Relaxed point defects in Sn5ZrZnO13 (C2/m)

Each is one defect in a periodic cell, named by the atoms that it adds and removes. Nearby atoms may have rearranged, and its site needn't be the most stable one. Unless it was free, the lattice is the bulk crystal's, which may come from another functional.

O in place of one Zn atom (O79Sn30Zn5Zr6, charge +1, atomic moments summing to 0.9 μB), loosely relaxed in r2SCAN:
120
Lattice="0 9.6417 0 -12.7446 4.8209 0.1608 3.8573 4.8209 12.2535" pbc="T T T"
Sn -12.719 8.028 0.184
Sn -12.719 11.257 0.185
Sn -12.729 14.463 0.188
O -8.737 3.604 0.378
O -8.742 6.084 0.366
O -8.864 9.629 0.452
O -1.701 3.216 1.081
O -8.543 4.832 1.052
O -1.701 6.427 1.082
O -1.717 9.642 1.081
O -11.999 6.419 1.312
O -11.986 9.642 1.283
O -11.999 12.866 1.312
Zn -8.434 8.009 1.388
Zn -8.429 11.222 1.416
Sn -2.971 8.034 1.55
Sn -2.972 11.251 1.55
Sn -2.982 4.822 1.554
O -6.428 4.821 2.03
O -6.652 8.019 2.082
O -6.644 11.262 2.077
O -4.09 3.201 2.197
O -4.09 6.442 2.197
O -4.124 9.642 2.175
O -9.88 7.999 2.831
O -9.879 11.281 2.83
O -10.019 14.461 2.991
Sn -5.906 6.407 3.157
Zr -11.272 9.639 3.218
Sn -5.914 9.639 3.153
Sn -5.906 12.876 3.156
Zr -11.312 6.408 3.278
Zr -11.312 12.873 3.277
O -2.114 4.82 3.453
O -2.112 8.031 3.454
O -2.112 11.251 3.454
O 0.31 3.247 3.645
O 0.312 6.392 3.645
O 0.244 9.64 3.635
O -7.712 6.415 4.198
O -7.711 9.643 4.188
O -7.712 12.865 4.198
O -5.303 8.03 4.341
O -5.304 11.252 4.34
O -5.292 4.82 4.391
Sn -1.543 3.218 4.598
Sn -1.542 6.422 4.598
Sn -1.566 9.641 4.607
Sn -8.858 8.024 4.777
Sn -8.86 11.258 4.783
Sn -8.878 14.461 4.78
O -10.14 9.641 5.023
O -10.158 6.451 5.085
O -10.159 12.831 5.085
O -0.832 4.82 5.73
O -3.269 6.431 5.683
O -0.805 8.03 5.708
O -3.286 9.641 5.678
O -0.805 11.251 5.708
O -3.27 12.852 5.684
Sn -4.479 8.028 6.213
Sn -4.48 11.254 6.212
Sn -4.46 14.463 6.235
O -8.105 8.021 6.659
O -8.105 11.262 6.662
O -8.105 14.461 6.678
O -5.661 6.426 6.796
O -5.669 9.641 6.768
O -5.661 12.857 6.797
O 1.267 6.423 7.35
O 1.272 9.642 7.352
O 1.266 12.86 7.351
Sn -0.026 4.821 7.589
Sn -0.016 8.033 7.577
Sn -0.017 11.25 7.577
Sn -7.445 9.641 7.753
Sn -7.422 12.874 7.806
Sn -7.424 16.052 7.803
O -3.639 8.026 8.085
O -1.19 9.641 8.131
O -3.638 11.257 8.084
O -3.659 14.464 8.124
O -1.189 6.43 8.163
O -1.19 12.854 8.162
O -9.243 9.641 8.765
O -9.237 12.86 8.786
O -9.239 16.066 8.785
O -6.858 8.037 8.926
O -6.858 11.245 8.926
O -6.808 14.465 9.018
Sn -2.944 6.434 9.246
Zr 2.344 6.428 9.221
Sn -2.941 9.643 9.209
Zr 2.336 9.642 9.237
Sn -2.944 12.85 9.245
Zr 2.342 12.856 9.222
O 0.981 4.821 9.545
O 0.98 8.032 9.537
O 0.979 11.251 9.537
O -4.783 9.642 10.147
O -2.224 8.05 10.301
O -2.225 11.236 10.301
O -4.72 12.812 10.328
O -2.23 14.463 10.313
O -4.716 16.118 10.341
Sn -5.944 8.065 10.724
Sn -5.944 11.222 10.724
Sn -5.867 14.463 10.897
O 3.199 6.426 11.117
O 3.238 9.644 11.109
O 3.2 12.858 11.117
Zn -0.491 8.043 11.162
Zn -0.492 11.248 11.163
Zn -0.485 14.467 11.159
O -7.121 9.642 11.352
O -7.057 12.804 11.438
O -7.049 16.124 11.449
O 0.06 6.434 11.987
O 0.104 9.645 11.969
O 0.06 12.857 11.987

O in place of one Zn atom (O79Sn30Zn5Zr6, charge -1, atomic moments summing to 0.9 μB), loosely relaxed in r2SCAN:
120
Lattice="0 9.6417 0 -12.7446 4.8209 0.1608 3.8573 4.8209 12.2535" pbc="T T T"
Sn -0.026 3.214 0.005
O -8.889 6.603 0.434
O -8.869 9.721 0.405
O -9.195 12.884 0.539
O -1.764 9.628 1.035
O -1.762 3.214 1.052
O -1.743 6.407 1.051
O -9.816 5.946 1.155
Zn -8.364 11.397 1.239
O -12.169 6.426 1.303
O -12.034 9.626 1.309
O -12.083 12.857 1.267
Zn -8.363 8.258 1.446
Sn -2.988 8.021 1.547
Sn -2.993 11.237 1.549
Sn -3.014 4.808 1.557
O -6.564 4.82 2.097
O -6.612 8.047 2.13
O -6.665 11.227 2.136
O -4.108 3.188 2.212
O -4.098 6.429 2.216
O -4.119 9.63 2.198
O -9.813 8.075 2.881
O -9.853 11.183 2.916
Zr -11.101 6.376 3.105
Zr -11.155 12.832 3.115
O -9.856 14.364 3.057
Sn -5.935 6.379 3.165
Sn -5.896 9.642 3.215
Sn -5.948 12.886 3.151
Zr -11.289 9.62 3.273
O -2.043 4.801 3.421
O -2.071 8.022 3.425
O -2.072 11.232 3.424
O 0.387 3.137 3.617
O 0.355 6.436 3.626
O 0.375 9.629 3.564
O -7.678 6.416 4.296
O -7.678 9.615 4.293
O -5.258 11.257 4.342
O -7.658 12.825 4.329
O -5.245 4.81 4.388
O -5.264 8.006 4.351
Sn -1.441 9.627 4.538
Sn -1.467 3.186 4.556
Sn -1.485 6.419 4.562
Sn -8.86 11.225 4.832
Sn -8.847 8.008 4.861
Sn -8.846 14.428 4.858
O -10.142 6.427 5.068
O -10.149 9.603 5.103
O -10.139 12.8 5.119
O -3.206 9.628 5.628
O -0.752 4.801 5.685
O -3.203 6.412 5.665
O -0.789 8.024 5.705
O -0.784 11.226 5.706
O -3.195 12.841 5.661
Sn -4.403 8.021 6.193
Sn -4.401 11.234 6.187
Sn -4.411 14.446 6.209
O -8.064 8.005 6.735
O -8.077 11.215 6.708
O -8.062 14.471 6.728
O -5.591 6.421 6.804
O -5.6 9.627 6.763
O -5.597 12.833 6.778
O 1.263 6.413 7.337
O 1.271 9.627 7.341
O 1.271 12.84 7.338
Sn -0.023 4.805 7.577
Sn -0.026 8.021 7.578
Sn -0.019 11.234 7.577
Sn -7.35 9.614 7.815
Sn -7.367 12.845 7.784
Sn -7.326 16.058 7.872
O -3.588 8.033 8.072
O -3.601 11.233 8.075
O -3.6 14.442 8.082
O -1.191 6.411 8.156
O -1.179 9.63 8.172
O -1.183 12.841 8.155
O -9.205 9.628 8.773
O -9.206 12.846 8.769
O -9.199 16.048 8.79
O -6.782 11.247 8.915
O -6.766 8.037 9.005
O -6.763 14.418 8.982
Sn -2.965 6.417 9.245
Zr 2.377 6.414 9.172
Zr 2.371 9.625 9.193
Sn -2.951 12.84 9.241
Zr 2.383 12.841 9.179
Sn -2.957 9.632 9.253
O 0.993 4.805 9.513
O 0.989 8.018 9.513
O 0.995 11.235 9.515
O -4.759 16.071 10.231
O -2.221 8.021 10.303
O -4.752 9.65 10.26
O -2.215 11.24 10.304
O -4.739 12.827 10.273
O -2.216 14.448 10.3
Sn -5.941 11.233 10.756
Sn -5.915 8.034 10.942
Sn -5.898 14.462 10.884
O 3.118 6.436 11.092
Zn -0.468 8.019 11.133
O 3.135 9.619 11.109
Zn -0.461 11.229 11.128
O 3.126 12.843 11.096
Zn -0.454 14.445 11.121
O -7.221 9.69 11.244
O -7.216 16.022 11.275
O -7.137 12.819 11.375
O 0.01 6.411 11.996
O 0.033 9.626 11.985
O 0.013 12.837 11.995
Sn 3.826 14.458 12.226
Sn 3.85 11.23 12.252

O in place of one Zr atom (O79Sn30Zn6Zr5, charge -2), loosely relaxed in r2SCAN:
120
Lattice="0 9.6417 0 -12.7446 4.8209 0.1608 3.8573 4.8209 12.2535" pbc="T T T"
Sn 0.016 6.394 0.053
Sn -12.726 8.085 0.181
O -8.874 6.412 0.338
O -8.801 9.635 0.312
O -8.869 12.842 0.347
O -1.768 3.217 1.033
O -1.78 6.456 1.055
O -1.748 9.65 1.062
O -12.064 9.636 1.226
O -12.009 12.883 1.238
Zn -8.437 4.807 1.263
O -12.046 6.437 1.285
Zn -8.44 8.036 1.261
Zn -8.504 11.224 1.312
Sn -2.983 11.267 1.549
Sn -2.979 4.825 1.558
Sn -3.012 8.051 1.562
O -6.673 4.808 2.104
O -6.655 8.023 2.11
O -6.687 11.237 2.115
O -4.136 3.212 2.197
O -4.133 6.424 2.207
O -4.146 9.679 2.184
O -9.612 7.756 2.855
O -9.705 11.379 2.891
O -9.812 14.45 2.861
Zr -11.099 6.434 3.11
Sn -5.93 6.411 3.174
Sn -5.955 9.638 3.171
Zr -11.249 12.709 3.172
Sn -5.943 12.844 3.171
O -2.068 4.805 3.441
O -1.962 11.318 3.406
O -2.205 8.097 3.468
O 0.176 6.694 3.623
O 0.409 9.672 3.627
O 0.625 3.245 4.01
O -11.409 9.334 4.114
O -5.246 4.802 4.325
O -7.607 6.343 4.347
O -5.302 8.044 4.343
O -7.75 9.608 4.287
O -5.291 11.234 4.34
O -7.647 12.838 4.33
Sn -1.43 9.661 4.545
Sn -1.475 3.259 4.633
Sn -1.521 6.462 4.564
Sn -8.848 7.931 4.74
Sn -8.909 11.229 4.738
Sn -8.877 14.408 4.817
O -10.162 12.823 5.108
O -10.126 15.991 5.104
O -10.339 9.417 5.183
O -3.266 6.427 5.617
O -3.231 9.673 5.607
O -3.252 12.855 5.639
O -0.822 11.268 5.742
O -0.875 4.863 5.773
O -0.897 8.075 5.775
Sn -4.446 4.822 6.193
Sn -4.413 8.052 6.175
Sn -4.433 11.244 6.191
O -8.109 8.023 6.659
O -8.146 11.208 6.651
O -8.106 14.442 6.71
O -5.62 6.437 6.768
O -5.629 9.638 6.757
O -5.634 12.847 6.762
O 1.25 9.644 7.334
O 1.253 6.427 7.358
O 1.249 12.864 7.371
Sn -0.034 4.829 7.61
Sn -0.036 8.041 7.591
Sn -0.025 11.252 7.605
Sn -7.407 9.625 7.776
Sn -7.4 12.833 7.789
Sn -7.383 16.063 7.795
O -3.575 8.044 8.038
O -3.586 14.465 8.042
O -3.591 11.249 8.052
O -1.182 6.435 8.209
O -1.177 9.654 8.211
O -1.193 12.858 8.184
O -9.245 9.643 8.777
O -9.236 12.826 8.761
O -9.234 16.089 8.752
O -6.827 8.036 8.942
O -6.818 11.229 8.922
O -6.827 14.45 8.95
Sn -2.975 6.433 9.232
Zr 2.345 6.427 9.234
Sn -2.966 9.646 9.236
Zr 2.387 9.64 9.172
Sn -2.972 12.859 9.233
Zr 2.363 12.852 9.23
O 0.976 8.043 9.529
O 0.978 11.244 9.537
O 0.972 4.819 9.556
O -4.793 16.07 10.145
O -4.786 9.634 10.159
O -4.786 12.852 10.152
O -2.247 8.039 10.31
O -2.243 11.256 10.31
O -2.246 14.467 10.302
Sn -5.92 8.03 10.834
Sn -5.912 11.245 10.817
Sn -5.921 14.46 10.84
O 3.142 6.446 11.123
Zn -0.483 8.051 11.131
O 3.088 9.654 11.06
Zn -0.478 11.254 11.134
O 3.131 12.845 11.125
Zn -0.504 14.476 11.149
O -7.171 9.648 11.305
O -7.163 12.838 11.282
O -7.168 16.075 11.292
O 0.013 6.441 11.993
O -0.027 9.651 12.025
O -0.028 12.867 12.017
Sn 3.851 4.826 12.248

O in place of one Zr atom (O79Sn30Zn6Zr5, charge -4), loosely relaxed in r2SCAN:
120
Lattice="0 9.6417 0 -12.7446 4.8209 0.1608 3.8573 4.8209 12.2535" pbc="T T T"
Sn -0.003 0.01 0.002
Sn 0.007 3.252 0.035
Sn 0.014 6.395 0.044
O -8.875 6.437 0.324
O -8.794 9.644 0.316
O -8.819 12.88 0.288
O -1.795 3.199 1.034
O -1.795 6.441 1.03
O -1.771 9.645 1.042
O -12.029 6.429 1.245
O -12.049 9.64 1.19
O -12.019 12.88 1.223
Zn -8.536 4.83 1.315
Zn -8.522 8.044 1.322
Zn -8.481 11.264 1.274
Sn -3.008 4.818 1.544
Sn -3.026 8.04 1.538
Sn -3.034 11.247 1.541
O -6.71 4.819 2.091
O -4.181 6.429 2.141
O -6.684 8.029 2.084
O -4.205 9.64 2.119
O -6.665 11.259 2.073
O -4.183 3.215 2.152
O -9.645 11.568 2.807
O -9.67 7.878 2.913
O -9.845 14.501 2.858
Sn -5.962 6.422 3.147
Zr -11.236 6.591 3.201
Sn -5.991 9.645 3.151
Zr -11.247 12.754 3.183
Sn -5.971 12.86 3.16
O -2.18 4.818 3.437
O -2.215 8.063 3.443
O -2.202 11.229 3.44
O 0.203 6.632 3.562
O 0.345 9.672 3.59
O 0.242 3.065 3.654
O -7.758 9.662 4.228
O -5.248 4.821 4.301
O -7.636 6.387 4.315
O -5.311 8.042 4.324
O -5.296 11.238 4.319
O -7.644 12.889 4.34
Sn -1.49 3.213 4.539
Sn -1.481 6.429 4.526
Sn -1.461 9.641 4.527
Sn -8.939 11.292 4.721
Sn -8.865 7.99 4.778
Sn -8.904 14.472 4.782
O -10.545 10.117 5.009
O -10.164 6.395 5.111
O -10.182 12.935 5.099
O -3.235 6.435 5.603
O -3.24 9.634 5.616
O -3.24 12.842 5.611
O -0.888 4.824 5.739
O -0.874 8.05 5.749
O -0.9 11.225 5.763
O -9.828 9.247 6.003
Sn -4.396 4.815 6.153
Sn -4.428 8.033 6.163
Sn -4.42 11.235 6.163
O -7.867 7.943 6.626
O -8.054 11.268 6.62
O -8.088 14.459 6.699
O -5.557 6.395 6.787
O -5.608 9.645 6.757
O -5.587 12.857 6.759
O 1.242 9.636 7.328
O 1.255 6.423 7.364
O 1.216 12.816 7.391
Sn -0.021 4.811 7.551
Sn -0.028 8.025 7.573
Sn -0.058 11.231 7.59
Sn -7.431 9.624 7.715
Sn -7.369 12.836 7.756
Sn -7.33 16.047 7.811
O -3.578 8.034 8.034
O -3.57 11.241 8.032
O -3.56 14.454 8.026
O -1.174 6.416 8.194
O -1.176 9.623 8.222
O -1.189 12.857 8.202
O -9.224 12.819 8.737
O -9.22 16.098 8.743
O -9.23 9.619 8.78
O -6.807 8.049 8.948
O -6.821 11.222 8.913
O -6.82 14.433 8.96
Zr 2.412 9.636 9.142
Sn -2.972 6.422 9.215
Zr 2.369 6.417 9.208
Sn -2.972 9.635 9.227
Zr 2.349 12.841 9.225
Sn -2.973 12.852 9.224
O 0.979 4.818 9.534
O 0.99 8.035 9.515
O 0.985 11.215 9.532
O -4.78 9.651 10.146
O -4.787 12.853 10.141
O -4.79 16.058 10.132
O -2.241 8.024 10.297
O -2.239 11.245 10.298
O -2.258 14.461 10.304
Sn -5.917 8.039 10.811
Sn -5.925 11.248 10.808
Sn -5.921 14.457 10.852
O 3.079 9.641 11.044
O 3.129 6.443 11.11
Zn -0.457 8.038 11.089
Zn -0.463 11.237 11.104
O 3.125 12.843 11.118
Zn -0.495 14.462 11.106
O -7.173 9.647 11.297
O -7.172 12.843 11.275
O -7.165 16.078 11.28
O -0.002 6.425 11.968
O -0.036 9.635 12.002
O 0 12.855 11.966

O in place of one Zr atom (O79Sn30Zn6Zr5, charge -6), loosely relaxed in r2SCAN:
120
Lattice="0 9.6417 0 -12.7446 4.8209 0.1608 3.8573 4.8209 12.2535" pbc="T T T"
Sn -0.027 9.641 0.009
Sn -0.005 3.248 0.068
Sn -0.004 6.394 0.07
O -8.841 6.411 0.253
O -8.781 9.641 0.319
O -8.84 12.869 0.251
O -1.823 3.21 1.05
O -1.802 9.642 1.039
O -1.822 6.432 1.051
O -12.053 6.409 1.241
O -12.069 9.641 1.208
O -12.05 12.874 1.243
Zn -8.577 4.817 1.31
Zn -8.499 8.009 1.303
Zn -8.5 11.27 1.304
Sn -3.05 4.821 1.567
Sn -3.056 8.031 1.555
Sn -3.057 11.252 1.556
O -6.646 8.032 2.029
O -6.646 11.252 2.029
O -6.723 4.821 2.056
O -4.216 9.641 2.123
O -4.216 3.217 2.16
O -4.216 6.425 2.159
O -9.649 7.681 2.802
O -9.644 11.61 2.806
O -9.887 14.464 2.867
Sn -6.036 6.428 3.164
Zr -11.224 6.568 3.198
Sn -6.011 9.643 3.151
Zr -11.223 12.715 3.203
Sn -6.036 12.856 3.164
O -2.223 8.064 3.447
O -2.224 11.22 3.447
O -2.207 4.822 3.455
O 0.196 3.034 3.589
O 0.198 6.604 3.588
O 0.329 9.64 3.607
O -7.733 6.413 4.249
O -7.696 9.642 4.235
O -5.283 4.822 4.315
O -5.282 8.027 4.308
O -5.282 11.258 4.308
O -7.73 12.877 4.251
O -10.391 9.642 4.421
Sn -1.486 3.21 4.531
Sn -1.484 6.433 4.531
Sn -1.464 9.643 4.536
Sn -8.905 14.464 4.784
Sn -9.088 8.169 4.86
Sn -9.086 11.12 4.861
O -10.201 12.876 5.149
O -10.201 16.052 5.146
O -3.221 6.451 5.604
O -3.247 9.643 5.622
O -3.222 12.835 5.603
O -0.882 4.822 5.748
O -0.885 8.054 5.769
O -0.886 11.231 5.771
Sn -4.352 4.823 6.137
Sn -4.452 8.041 6.164
Sn -4.455 11.246 6.165
O -7.73 7.804 6.469
O -9.274 9.657 6.513
O -7.707 11.482 6.46
O -8.073 14.464 6.7
O -5.483 6.373 6.848
O -5.6 9.642 6.779
O -5.479 12.917 6.853
O 1.256 9.643 7.328
O 1.251 6.439 7.365
O 1.253 12.846 7.365
Sn -7.552 9.644 7.542
Sn -0.016 4.821 7.561
Sn -0.025 8.042 7.586
Sn -0.024 11.244 7.586
Sn -7.317 12.873 7.781
Sn -7.318 16.054 7.782
O -3.552 8.04 8.025
O -3.553 11.246 8.025
O -3.483 14.465 8.013
O -1.163 6.43 8.216
O -1.164 9.643 8.23
O -1.164 12.856 8.216
O -9.237 12.814 8.725
O -9.237 16.113 8.729
O -6.857 8.072 8.908
O -6.862 11.212 8.911
O -6.855 14.463 8.997
O -9.207 9.638 9.064
Zr 2.429 9.642 9.14
Sn -2.971 6.431 9.215
Zr 2.375 6.416 9.23
Sn -2.973 9.643 9.217
Sn -2.973 12.856 9.214
Zr 2.369 12.864 9.236
O 0.94 4.821 9.531
O 0.978 8.062 9.527
O 0.974 11.219 9.529
O -4.791 9.642 10.113
O -4.807 12.867 10.108
O -4.806 16.059 10.108
O -2.245 8.034 10.302
O -2.248 11.253 10.302
O -2.272 14.463 10.321
Sn -5.95 8.045 10.769
Sn -5.95 11.238 10.77
Sn -5.927 14.463 10.872
O 3.079 9.642 11.05
O 3.09 6.47 11.149
Zn -0.455 8.046 11.086
Zn -0.461 11.239 11.089
Zn -0.503 14.463 11.112
O 3.089 12.813 11.153
O -7.187 9.641 11.32
O -7.179 12.846 11.295
O -7.179 16.08 11.295
O -0.016 6.431 11.973
O -0.048 9.643 12.007
O -0.013 12.853 11.972

O in place of one Zr atom (O79Sn30Zn6Zr5, charge -1, atomic moments summing to 0.9 μB), loosely relaxed in r2SCAN:
120
Lattice="0 9.6417 0 -12.7446 4.8209 0.1608 3.8573 4.8209 12.2535" pbc="T T T"
Sn -12.724 8.084 0.178
Sn -12.722 11.204 0.211
O -8.802 9.638 0.325
O -8.895 6.413 0.367
O -8.895 12.844 0.373
O -1.758 3.212 1.038
O -1.766 6.453 1.054
O -1.741 9.653 1.065
O -12.069 9.63 1.237
Zn -8.396 4.806 1.252
O -12.037 6.433 1.285
Zn -8.438 8.04 1.268
Zn -8.524 11.224 1.326
O -12.025 12.871 1.267
Sn -2.965 4.827 1.543
Sn -2.979 11.264 1.539
Sn -2.993 8.05 1.553
O -6.641 4.812 2.086
O -6.659 8.027 2.123
O -6.696 11.236 2.131
O -4.116 3.214 2.2
O -4.111 6.429 2.21
O -4.125 9.672 2.198
O -9.612 7.778 2.872
O -9.713 11.361 2.909
O -9.797 14.435 2.859
Zr -11.057 6.389 3.073
Sn -5.905 6.411 3.166
Sn -5.941 9.639 3.167
Zr -11.259 12.69 3.186
Sn -5.917 12.85 3.157
O -2.067 4.813 3.44
O -2.132 8.079 3.446
O -1.975 11.32 3.41
O 0.417 9.666 3.621
O 0.236 6.585 3.699
O 0.654 3.325 3.959
O -11.367 9.322 4.029
O -5.241 4.806 4.325
O -7.597 6.327 4.321
O -5.307 8.048 4.348
O -7.784 9.613 4.296
O -5.308 11.233 4.347
O -7.624 12.879 4.303
Sn -1.424 9.667 4.545
Sn -1.549 3.26 4.637
Sn -1.534 6.458 4.587
Sn -8.797 7.905 4.742
Sn -8.833 11.295 4.731
Sn -8.868 14.418 4.831
O -10.118 6.37 5.091
O -10.451 9.411 5.076
O -10.142 12.831 5.106
O -3.279 6.427 5.626
O -3.231 9.673 5.603
O -0.795 11.297 5.707
O -3.291 12.859 5.652
O -0.859 4.839 5.754
O -0.876 8.071 5.758
Sn -4.425 8.056 6.186
Sn -4.451 11.238 6.2
Sn -4.481 14.469 6.209
O -8.13 8.033 6.662
O -8.15 11.214 6.652
O -8.099 14.449 6.715
O -5.644 6.447 6.766
O -5.646 9.637 6.757
O -5.657 12.843 6.766
O 1.246 6.418 7.35
O 1.242 9.646 7.328
O 1.247 12.872 7.363
Sn -0.048 4.827 7.618
Sn -0.037 8.04 7.591
Sn -0.027 11.255 7.596
Sn -7.414 9.631 7.793
Sn -7.405 12.84 7.816
Sn -7.394 16.066 7.818
O -3.591 8.045 8.043
O -3.605 14.465 8.049
O -3.604 11.248 8.054
O -1.201 6.436 8.183
O -1.192 9.657 8.181
O -1.205 12.854 8.172
O -9.254 9.642 8.777
O -9.246 12.832 8.761
O -9.243 16.084 8.759
O -6.831 8.041 8.946
O -6.828 11.23 8.936
O -6.825 14.454 8.962
Sn -2.98 6.433 9.232
Zr 2.34 6.431 9.239
Sn -2.97 9.647 9.232
Zr 2.368 9.64 9.182
Zr 2.353 12.848 9.239
Sn -2.978 12.857 9.233
O 0.963 8.037 9.523
O 0.967 11.25 9.529
O 0.967 4.821 9.553
O -4.784 9.635 10.174
O -4.787 12.847 10.166
O -4.792 16.073 10.158
O -2.246 8.04 10.301
O -2.246 11.254 10.307
O -2.241 14.466 10.292
Sn -5.917 8.03 10.842
Sn -5.913 11.243 10.831
Sn -5.914 14.46 10.852
O 3.143 6.441 11.125
Zn -0.493 8.051 11.134
O 3.087 9.648 11.059
Zn -0.492 11.259 11.14
O 3.136 12.84 11.129
Zn -0.504 14.475 11.148
O -7.17 9.643 11.315
O -7.161 12.838 11.289
O -7.164 16.075 11.3
O 0.007 6.44 11.993
O -0.015 9.653 12.017
O -0.012 12.869 12.012
Sn 3.853 14.46 12.249

O in place of one Zr atom (O79Sn30Zn6Zr5, charge -3, atomic moments summing to 0.9 μB), loosely relaxed in r2SCAN:
120
Lattice="0 9.6417 0 -12.7446 4.8209 0.1608 3.8573 4.8209 12.2535" pbc="T T T"
Sn -12.738 4.827 0.165
Sn -12.728 8.078 0.195
Sn -12.723 11.207 0.201
O -8.879 6.434 0.34
O -8.81 9.644 0.318
O -8.848 12.874 0.318
O -1.78 3.196 1.034
O -1.778 6.444 1.035
O -1.757 9.643 1.045
O -12.024 6.427 1.245
O -12.043 9.64 1.198
O -12.015 12.87 1.234
Zn -8.525 4.829 1.325
Zn -8.531 8.048 1.321
Zn -8.491 11.254 1.278
Sn -2.983 4.82 1.535
Sn -3.011 8.041 1.533
Sn -3.014 11.243 1.537
O -4.163 3.213 2.142
O -6.69 4.823 2.081
O -4.164 6.43 2.137
O -6.705 8.037 2.118
O -4.194 9.64 2.125
O -6.689 11.253 2.112
O -9.665 7.869 2.92
O -9.631 11.509 2.855
O -9.827 14.482 2.881
Sn -5.938 6.419 3.14
Sn -5.938 12.869 3.144
Zr -11.251 6.583 3.198
Sn -5.976 9.644 3.163
Zr -11.252 12.746 3.182
O -2.164 4.821 3.435
O -2.193 8.058 3.439
O -2.187 11.231 3.439
O 0.24 6.616 3.62
O 0.365 9.654 3.611
O 0.261 3.064 3.671
O -5.224 4.824 4.293
O -7.605 6.357 4.325
O -5.316 8.044 4.332
O -7.782 9.652 4.285
O -5.308 11.24 4.328
O -7.6 12.929 4.337
Sn -1.491 3.214 4.541
Sn -1.489 6.429 4.535
Sn -1.455 9.643 4.529
Sn -8.815 7.934 4.75
Sn -8.836 11.357 4.715
O -10.569 10.063 4.816
Sn -8.912 14.466 4.79
O -10.142 6.407 5.126
O -10.144 12.886 5.122
O -3.245 6.433 5.612
O -3.246 9.637 5.609
O -3.246 12.849 5.615
O -0.869 4.824 5.736
O -0.886 8.05 5.751
O -10.058 9.275 5.823
O -0.898 11.229 5.76
Sn -4.418 4.818 6.162
Sn -4.424 8.038 6.169
Sn -4.419 11.238 6.168
O -7.991 7.998 6.641
O -8.09 11.248 6.633
O -8.099 14.462 6.695
O -5.595 6.415 6.766
O -5.621 9.644 6.752
O -5.608 12.854 6.753
O 1.246 6.414 7.345
O 1.245 9.637 7.323
O 1.227 12.844 7.372
Sn -0.049 4.817 7.577
Sn -0.031 8.029 7.569
Sn -0.045 11.236 7.579
Sn -7.402 9.633 7.761
Sn -7.38 12.848 7.769
Sn -7.361 16.059 7.798
O -3.584 8.036 8.037
O -3.579 11.242 8.034
O -3.573 14.458 8.028
O -1.184 6.426 8.197
O -1.174 9.631 8.217
O -1.19 12.85 8.198
O -9.228 12.823 8.736
O -9.228 16.098 8.743
O -9.238 9.623 8.755
O -6.807 8.041 8.936
O -6.819 11.237 8.919
O -6.822 14.449 8.951
Sn -2.976 6.426 9.222
Zr 2.365 6.419 9.21
Sn -2.968 9.638 9.228
Zr 2.402 9.637 9.151
Zr 2.349 12.846 9.235
Sn -2.978 12.852 9.223
O 0.977 4.82 9.532
O 0.987 8.03 9.507
O 0.98 11.231 9.518
O -4.784 9.647 10.146
O -4.79 12.855 10.142
O -4.789 16.064 10.142
O -2.242 8.028 10.3
O -2.246 11.248 10.3
O -2.254 14.46 10.296
Sn -5.914 8.037 10.821
Sn -5.917 11.249 10.821
Sn -5.926 14.46 10.847
O 3.082 9.642 11.04
O 3.139 6.439 11.106
Zn -0.461 8.034 11.098
Zn -0.475 11.234 11.107
O 3.137 12.845 11.119
Zn -0.502 14.458 11.117
O -7.171 9.645 11.288
O -7.169 12.841 11.271
O -7.165 16.083 11.276
O 0.008 6.42 11.969
O -0.01 9.634 11.992
O 0.014 12.851 11.962
